Relaxed structures: amorphous Zr79Lu21 oxide

A learned potential made each cell by melting and quenching, and DFT then relaxed it at 0 K.

A cell of the glass, with its volume free (Lu8O66Zr27), relaxed in r2SCAN+rVV10:
101
Lattice="11.0283 0 0 0 11.0283 0 0 0 11.0283" pbc="T T T"
O 2.106 4.845 -0.001
Zr 9.439 8.612 0.099
O 10.464 4.945 0.254
O 3.092 2.437 0.38
O 3.414 10.586 0.478
O 10.967 10.302 0.593
O 2.537 7.376 0.666
Zr 9.982 3.101 0.81
O 7.262 4.279 0.765
Zr 0.768 6.38 0.808
Lu 1.641 0.696 0.96
Zr 6.307 6.108 1.008
Zr 7.394 0.349 1.122
O 4.402 5.27 1.068
O 5.552 1.555 1.381
Lu 4.045 8.731 1.496
O 8.39 2.018 1.677
O 10.543 7.786 1.651
O 8.624 9.678 1.724
Zr 2.971 4.02 1.858
O 0.481 2.316 2.067
O 5.892 7.709 2.382
O 1.35 5.251 2.507
O 9.39 4.135 2.592
Zr 7.431 3.561 2.783
Zr 10.67 9.571 2.767
O 1.37 10.713 2.903
O 6.576 10.805 2.895
O 2.999 2.144 3.04
O 6.526 5.374 2.971
Zr 4.836 0.952 3.248
O 3.976 10.204 3.171
Lu 7.353 8.967 3.542
O 3.673 4.98 3.617
O 3.451 7.7 3.577
O 6.053 2.528 3.896
O 0.873 8.225 3.911
Zr 1.118 1.529 3.957
Zr 2.113 6.267 4.131
Zr 5.177 6.507 4.095
O 10.339 0.365 4.236
O 9.426 8.822 4.168
Lu 10.016 4.484 4.554
Lu 2.516 9.584 4.569
O 7.997 3.621 4.993
O 8.876 6.335 5.114
O 5.835 8.207 5.096
O 0.249 2.865 5.215
O 0.493 5.852 5.187
O 7.615 10.115 5.347
O 2.235 0.587 5.4
O 5.224 0.588 5.358
Zr 10.481 7.642 5.54
O 6.013 5.518 5.675
Zr 6.459 2.329 5.918
O 3.389 6.219 5.889
Zr 9.342 10.931 5.923
O 1.445 8.216 6.446
Zr 5.879 9.879 6.351
O 4.466 2.729 6.464
Zr 7.852 5.299 6.51
O 3.776 9.574 6.474
O 10.271 9.415 6.695
O 7.71 1.056 6.858
Zr 3.515 1.041 7.05
O 9.594 4.293 6.976
Lu 4.565 4.755 7.091
Zr 3.24 7.763 7.212
Zr 11.023 2.854 7.259
O 1.929 2.406 7.493
O 6.631 3.784 7.537
O 10.312 6.941 7.502
O 10.191 1.043 7.66
O 5.234 0.209 7.923
O 6.824 9.111 8.076
O 4.843 6.861 8.167
O 7.847 6.04 8.441
Zr 0.37 8.42 8.408
O 0.595 4.147 8.714
Lu 7.207 0.185 8.885
O 2.284 7.366 8.918
O 1.116 10.241 8.899
O 3.593 4.494 8.964
O 3.315 1.403 9.131
Lu 9.982 5.422 9.087
Zr 6.533 7.452 9.215
O 9.634 9.38 9.274
Zr 10.591 0.236 9.59
Zr 2.204 3.146 9.55
Zr 7.047 3.806 9.688
O 6.269 2.016 9.789
O 8.983 3.467 9.801
O 5.869 5.487 10.019
O 10.841 7.274 10.144
Zr 3.659 6.182 10.222
O 0.449 1.914 10.446
O 8.7 0.487 10.45
Zr 4.597 0.94 10.635
O 6.161 10.537 10.727
O 5.089 7.665 10.808
O 7.791 7.391 10.941

A cell of the glass, with its volume free (Lu6O63Zr27), relaxed in r2SCAN+rVV10:
96
Lattice="10.7464 0 0 0 10.7464 0 0 0 10.7464" pbc="T T T"
O 6.565 8.069 0.111
O 1.6 9.819 0.089
O 4.145 9.072 0.256
O 9.661 3.718 0.428
Zr 6.493 1.119 0.527
Zr 9.772 0.323 0.78
Lu 8.635 7.913 0.782
Zr 3.036 0.198 1.143
O 7.204 4.829 1.081
O 1.55 4.652 1.397
O 10.085 6.441 1.448
O 2.058 7.15 1.361
O 7.488 10.221 1.513
Zr 3.513 5.555 1.732
O 5.029 0.248 1.804
O 0.978 0.76 1.806
Zr 5.642 8.858 1.873
O 3.242 2.054 1.957
O 6.586 2.378 2.187
Zr 8.46 3.496 2.154
O 9.876 9.492 2.198
O 9.211 1.604 2.273
O 4.519 7.291 2.423
O 7.415 7.735 2.595
Lu 1.316 2.676 2.794
O 2.791 9.695 2.755
O 4.494 4.229 2.854
Zr 0.595 6.11 2.944
O 10.454 4.107 3.151
Zr 4.818 2.163 3.258
Zr 0.86 10.145 3.386
Zr 8.139 9.777 3.56
O 2.555 5.809 3.792
O 0.865 8.022 3.808
O 7.928 4.551 3.89
O 6.015 9.426 3.86
Lu 3.148 7.943 3.992
Zr 7.318 6.444 4.236
O 2.917 2.862 4.395
O 0.939 1.233 4.475
O 9.865 6.238 4.457
O 9.957 10.015 4.627
O 4.37 0.693 4.83
O 5.316 6.188 4.81
O 8.295 8.205 4.885
O 5.531 3.219 5.011
Zr 3.962 4.547 4.987
O 7.52 0.33 5.119
O 9.301 2.287 5.05
Zr 9.871 4.23 5.182
O 2.004 9.887 5.339
Zr 10.267 8.018 5.526
Zr 2.616 1.328 5.799
O 4.315 8.445 5.797
Zr 5.761 10.225 5.793
O 0.947 4.269 5.872
Lu 7.325 2.425 6.018
Zr 10.028 0.69 6.14
O 7.231 6.416 6.335
O 1.521 7.372 6.333
O 8.526 4.158 6.71
O 3.696 5.545 6.808
Zr 5.309 6.863 6.872
Zr 2.666 8.899 6.959
O 9.991 9.469 7.039
O 5.954 1.13 7.108
O 0.963 1.135 7.2
O 3.464 2.653 7.196
O 9.925 6.667 7.162
O 6.19 8.867 7.41
Lu 1.479 5.496 7.462
O 3.405 0.033 7.563
O 8.866 1.554 7.578
Zr 8.247 5.708 7.985
Zr 4.591 1.631 8.499
O 3.869 7.903 8.546
O 1.47 9.127 8.592
O 6.267 6.223 8.69
Lu 10.267 8.211 8.724
O 10.736 4.256 8.804
Zr 1.534 0.397 9.042
O 7.745 4.036 9.122
Zr 9.34 2.718 9.163
Zr 5.562 8.837 9.347
O 1.191 6.641 9.431
O 5.695 0.059 9.669
O 9.129 6.569 9.752
O 0.042 1.342 9.941
O 3.087 1.184 9.973
O 5.527 2.727 10.05
O 9.444 9.432 10.244
Zr 6.104 4.722 10.258
Zr 2.46 8.041 10.361
O 8.278 1.485 10.495
Zr 0.059 5.265 10.649
O 4.278 5.559 10.675

A cell of the glass, with its volume free (Lu8O66Zr27), relaxed in r2SCAN+rVV10:
101
Lattice="10.8525 0 0 0 10.8525 0 0 0 10.8525" pbc="T T T"
O 3.916 8.749 0.235
Zr 4.376 4.817 0.341
O 7.416 6.563 0.316
Lu 7.34 8.796 0.37
O 10.033 1.124 0.765
O 10.754 6.728 0.838
O 9.569 4.106 0.892
O 2.705 0.47 0.998
Zr 0.835 10.635 0.998
Zr 4.686 10.597 0.992
O 7.542 2.58 1.123
Zr 0.764 4.735 1.155
O 2.893 3.774 1.365
Zr 7.657 4.781 1.37
Lu 2.531 7.537 1.355
O 9.051 8.913 1.646
O 4.353 6.388 1.813
O 5.902 9.176 1.889
O 5.569 3.973 2.056
O 1.147 8.974 2.279
Zr 9.7 2.204 2.484
Zr 10.309 7.895 2.599
O 0.522 0.821 2.735
O 5.09 0.918 2.659
O 1.732 5.937 2.741
O 8.123 0.95 2.859
O 0.245 3.745 2.948
O 7.192 6.164 2.911
Zr 6.558 2.339 2.977
Lu 3.839 4.752 3.239
O 8.19 3.742 3.287
Lu 5.599 7.687 3.357
O 9.844 6.173 3.659
O 3.839 9.141 3.927
O 10.109 9.355 4.345
Zr 0.82 5.105 4.449
O 2.811 0.935 4.498
Zr 4.631 0.122 4.565
Zr 0.957 0.263 4.625
O 9.957 1.458 4.644
O 2.475 3.989 4.605
Zr 8.1 5.488 4.606
O 4.119 6.461 4.61
O 6.436 9.524 4.672
Lu 8.266 10.805 4.718
O 6.53 1.421 4.812
O 5.838 4.114 4.959
O 6.737 6.879 5.418
O 1.152 6.984 5.37
Lu 3.037 8.155 5.714
O 8.509 3.866 6.032
Zr 10.467 8.22 6.027
O 9.352 6.456 6.118
O 1.364 9.59 6.073
O 4.624 1.796 6.215
Zr 5.099 5.608 6.222
O 1.033 1.459 6.287
Lu 2.699 2.782 6.331
O 0.327 4.113 6.282
O 4.448 9.965 6.423
Zr 10.041 2.254 6.54
Zr 6.724 2.764 6.452
Zr 6.394 8.771 6.531
O 8.489 9.239 6.534
O 8.223 1.245 6.668
O 4.837 7.501 7.049
O 3.37 4.868 7.07
O 6.5 4.869 7.555
Zr 9.789 5.158 7.604
O 6.504 10.381 7.839
Zr 4.676 0.666 7.913
O 10.712 8.586 7.97
O 10.332 0.656 8.083
O 2.614 7.672 8.229
O 2.945 1.758 8.329
O 6.081 2.204 8.302
Zr 8.532 10.478 8.273
O 9.644 3.307 8.38
Lu 1.389 10.124 8.388
O 0.478 5.942 8.688
Zr 2.516 5.67 8.774
O 8.782 6.327 8.915
O 3.547 10.172 8.944
O 6.404 8.058 9.069
Zr 4.331 8.303 9.157
Zr 6.771 6.039 9.265
O 8.335 1.225 9.568
O 3.439 3.957 9.609
O 4.586 6.25 9.609
O 8.925 9.133 9.745
Zr 10.263 1.995 9.831
Zr 10.357 7.65 9.798
O 1.102 0.809 9.966
Zr 6.629 1.997 10.291
Zr 2.685 2.183 10.374
O 6.389 4.297 10.429
O 0.913 9.027 10.385
O 0.907 3.34 10.455
O 6.306 10.729 10.619
O 4.659 1.72 10.737
O 2.28 5.936 10.831

A cell of the glass, with its volume free (Lu6O63Zr27), relaxed in r2SCAN+rVV10:
96
Lattice="10.6547 0 0 0 10.6547 0 0 0 10.6547" pbc="T T T"
Zr 1.54 10.164 0.005
Zr 9.251 1.469 0.076
Zr 1.054 4.042 0.097
O 4.891 2.455 0.327
O 1.645 6.004 0.255
O 2.611 8.549 0.42
O 6.738 5.506 1.013
O 10.375 10.481 0.999
Zr 6.475 10.373 1.118
O 5.239 8.673 1.297
O 2.639 0.375 1.443
O 10.352 2.738 1.382
Zr 8.783 4.797 1.51
O 2.364 3.53 1.563
O 8.003 1.153 1.793
O 3.948 6.579 1.766
Zr 3.772 2.03 2.15
O 0.197 4.995 2.16
O 7.679 9.208 2.198
Zr 2.069 6.092 2.292
O 5.349 0.675 2.473
Lu 6.332 7.199 2.559
Lu 3.493 9.085 2.629
O 8.421 6.322 2.739
Zr 9.347 10.51 2.759
O 5.019 3.271 3.038
O 8.143 3.733 3.038
Zr 0.778 3.171 3.158
O 1.592 7.844 3.173
O 0.321 1 3.498
Lu 6.794 2.136 3.637
O 2.564 2.34 3.926
O 2.041 4.986 4.004
O 4.662 7.926 4.025
O 9.614 8.983 4
O 5.874 5.558 4.245
O 3.331 10.54 4.296
O 8.435 0.694 4.467
Zr 7.987 5.371 4.497
O 7.255 7.642 4.608
Lu 3.9 4.1 4.757
O 10.586 3.289 4.939
Zr 0.293 7.754 4.858
Zr 1.582 0.625 5.031
O 9.968 5.957 5.07
O 6.205 10.361 5.051
O 7.616 3.444 5.366
Zr 7.976 9.398 5.367
O 5.217 2.491 5.649
Zr 5.498 7.216 5.642
O 1.453 9.293 5.656
Zr 4.612 0.435 5.834
Lu 9.033 1.972 6.142
Zr 0.633 4.812 6.291
O 1.539 6.794 6.36
O 9.631 8.46 6.444
O 7.19 5.806 6.467
O 2.445 3.921 6.553
O 4.61 5.416 6.617
O 0.123 0.693 6.666
O 2.691 1.212 6.7
O 4.264 8.975 6.66
Zr 6.323 3.887 6.926
O 6.843 8.391 7.004
Zr 2.467 8.381 7.23
O 8.16 10.598 7.226
O 10.363 3.277 7.334
O 5.37 0.689 7.749
O 7.793 2.753 7.818
O 9.509 5.84 7.855
Zr 9.836 9.707 8.014
Zr 1.184 1.845 8.102
Zr 3.309 4.903 8.248
Zr 7.691 6.918 8.184
O 4.981 3.367 8.458
O 1.255 5.084 8.503
O 3.214 7.056 8.613
Zr 6.493 9.882 8.586
O 1.042 8.824 8.693
Zr 9.046 4.067 8.788
O 7.069 5.06 8.861
O 9.023 8.193 9.12
O 2.509 0.482 9.179
O 10.621 0.496 9.279
Zr 4.241 1.552 9.259
O 2.524 3.047 9.329
Lu 0.313 6.8 9.325
O 6.079 7.911 9.386
O 10.482 2.8 9.619
O 7.784 0.063 9.993
O 4.413 5.361 10.032
O 5.169 10.505 10.071
Zr 5.992 4.163 10.445
O 9.807 5.254 10.387
Zr 4.255 7.374 10.485
O 7.991 3.247 10.591

A cell of the glass, with its volume free (Lu8O66Zr27), relaxed in r2SCAN+rVV10:
101
Lattice="10.8494 0 0 0 10.8494 0 0 0 10.8494" pbc="T T T"
O 2.448 0.608 0.004
Zr 7.777 0.666 0.206
O 7.356 2.67 0.153
O 5.109 1.549 0.387
O 6.739 9.901 0.449
Zr 0.42 0.277 0.539
Zr 3.345 2.453 0.615
Zr 0.282 3.86 0.706
Zr 7.84 4.528 0.656
O 6.164 5.797 0.762
O 8.679 6.353 0.948
O 0.659 5.955 0.999
Zr 7.202 7.849 1.014
Lu 4.508 10.381 1.036
O 5.06 8.005 1.093
Zr 4.256 5.848 1.281
O 1.438 2.454 1.774
O 9.475 3.688 1.836
O 3.82 4.005 2.053
O 8.927 8.567 2.131
O 8.511 0.793 2.185
O 2.921 9.411 2.178
Zr 10.121 6.83 2.294
O 0.193 10.566 2.454
O 7.073 3.975 2.646
O 3.746 1.499 2.699
O 5.673 10.05 2.846
O 3.565 6.686 2.957
O 6.61 7.079 3.115
Zr 4.865 8.283 3.335
Zr 8.616 2.492 3.361
Zr 5.179 3.075 3.356
O 0.713 7.751 3.384
Zr 9.167 10.105 3.5
Zr 1.69 9.588 3.74
Zr 1.88 2.393 3.788
O 9.37 5.766 3.791
O 10.597 2.569 4.047
O 6.569 1.816 4.057
Zr 7.328 5.528 4.195
O 1.597 4.314 4.275
O 5.432 4.651 4.496
Lu 4.985 0.27 4.577
Lu 2.108 6.337 4.555
O 3.541 9.451 4.604
O 10.689 9.861 4.816
O 8.9 0.811 4.907
O 1.708 0.696 4.985
O 8.596 8.584 4.959
O 3.831 2.333 5.051
O 8.412 3.687 5.093
O 5.712 8.831 5.175
Zr 10.52 4.225 5.474
O 1.666 8.336 5.686
O 0.262 6.132 5.773
O 3.806 6.629 5.805
Zr 10.434 8.071 5.951
O 6.924 6.194 6.078
Zr 10.759 0.588 6.243
O 5.964 0.647 6.399
Lu 7.622 1.992 6.414
Zr 7.155 8.243 6.42
O 0.896 2.793 6.469
Zr 3.577 8.483 6.51
Lu 5.121 4.989 6.596
Zr 2.997 1.905 6.93
O 3.565 10.551 7.142
O 3.306 3.866 7.335
O 8.989 7.399 7.346
O 10.579 9.651 7.339
O 6.284 3.344 7.444
O 9.711 4.429 7.41
O 9.477 1.565 7.469
O 5.366 8.533 7.672
O 7.566 9.764 7.709
O 1.399 0.968 8.044
Zr 5.645 10.657 8.156
O 4.665 5.929 8.448
O 2.588 8.32 8.457
O 4.304 1.646 8.562
Lu 10.794 2.855 8.574
Zr 8.946 5.739 8.734
O 1.31 5.833 8.697
Lu 9.174 9.084 8.947
Zr 3.028 4.887 9.037
Zr 2.498 10.318 9.037
O 6.953 1.078 9.098
Zr 5.958 2.905 9.394
O 7.327 4.766 9.463
Lu 5.037 7.655 9.593
O 10.109 7.263 9.684
O 4.393 9.846 9.743
O 7.284 7.723 9.829
Zr 1.229 7.307 9.987
O 1.859 3.484 10.144
O 9.841 4.421 10.071
O 0.988 9.428 10.225
O 4.408 3.962 10.376
O 10.556 1.974 10.614
O 3.151 6.516 10.582
O 9.428 10.49 10.555

A cell of the glass, with its volume free (Lu8O68Zr28), relaxed in r2SCAN+rVV10:
104
Lattice="10.9024 0 0 0 10.9024 0 0 0 10.9024" pbc="T T T"
O 5.518 4.212 0.02
Zr 10.825 2.255 0.091
Zr 4.77 2.193 0.429
O 9.852 0.308 0.461
O 4.48 6.607 0.676
Zr 8.221 6.964 0.711
O 4.36 9.297 0.867
O 0.586 6.914 1.055
Zr 0.045 8.846 1.088
O 0.686 4.064 1.158
O 6.609 8.116 1.255
O 8.69 2.566 1.437
O 1.973 9.652 1.399
O 7.443 5.13 1.507
O 5.601 0.593 1.749
O 0.505 1.639 2.038
O 3.465 4.423 2.032
O 3.316 1.735 2.084
Zr 5.334 5.107 2.068
O 5.909 3.017 2.162
Zr 3.537 7.816 2.199
Zr 9.506 0.641 2.449
O 9.389 7.528 2.36
Zr 6.065 9.678 2.447
Zr 1.954 3.273 2.593
O 8.11 10.102 2.575
O 10.726 9.934 2.895
Lu 0.139 6.095 3.044
Lu 1.868 0.152 3.097
Zr 7.971 3.54 3.166
O 4.799 6.633 3.324
O 1.916 7.551 3.388
Zr 5.075 1.595 3.528
O 4.317 9.11 3.509
O 9.639 4.486 3.653
O 6.518 4.825 3.84
O 9.009 1.869 3.999
O 6.73 8.437 4.135
Zr 8.823 8.575 4.086
O 1.441 4.616 4.157
O 6.209 0.032 4.322
O 1.473 1.957 4.297
O 3.676 0.367 4.377
O 10.635 7.526 4.733
O 6.677 2.47 4.758
O 4.008 2.902 4.9
Zr 6.301 6.512 4.917
Lu 10.696 3.138 5.096
O 8.36 6.803 5.101
O 1.401 10.418 5.217
Zr 1.613 8.41 5.262
O 9.11 10.183 5.34
Zr 7.735 0.795 5.701
Zr 5.069 9.453 5.669
O 4.574 5.29 5.841
Zr 2.79 1.329 5.937
Zr 2.63 4.86 6.028
Zr 5.56 3.48 6.197
O 3.331 8.374 6.236
O 1.484 6.464 6.349
O 9.535 1.794 6.494
Zr 10.111 6.538 6.508
O 1.665 3.148 6.567
O 9.996 4.581 6.582
O 6.993 4.923 6.56
O 5.948 7.697 6.567
O 6.588 10.437 6.819
Lu 10.746 10.859 6.83
O 4.134 10.81 6.915
O 0.407 8.698 7.096
O 6.886 2.053 7.327
O 4.218 2.385 7.49
O 1.643 0.902 7.632
O 8.65 7.303 7.652
Lu 8.666 3.365 7.771
Zr 6.842 6.43 8.029
O 2.995 4.724 8.105
Zr 5.448 0.648 8.264
Lu 2.14 7.618 8.309
O 9.335 10.538 8.425
O 0.083 6.572 8.645
Zr 2.223 2.648 8.67
O 4.953 6.634 8.897
Lu 9.909 8.549 8.876
O 7.421 4.627 9.023
O 3.6 8.953 9.279
O 0.558 3.614 9.426
O 6.321 10.068 9.566
O 9.062 2.435 9.722
O 4.049 0.801 9.872
Zr 3.91 5.231 9.947
O 7.201 7.291 9.86
Lu 8.183 0.338 10.025
O 0.942 9.089 9.953
O 2.273 6.333 10.098
O 6.509 1.901 10.206
O 1.432 1.206 10.25
O 3.273 3.274 10.325
Zr 5.399 8.32 10.268
Zr 0.408 5.486 10.358
Zr 2.629 10.267 10.449
Zr 7.609 3.722 10.789
O 9.312 5.38 10.757
O 9.262 8.627 10.875
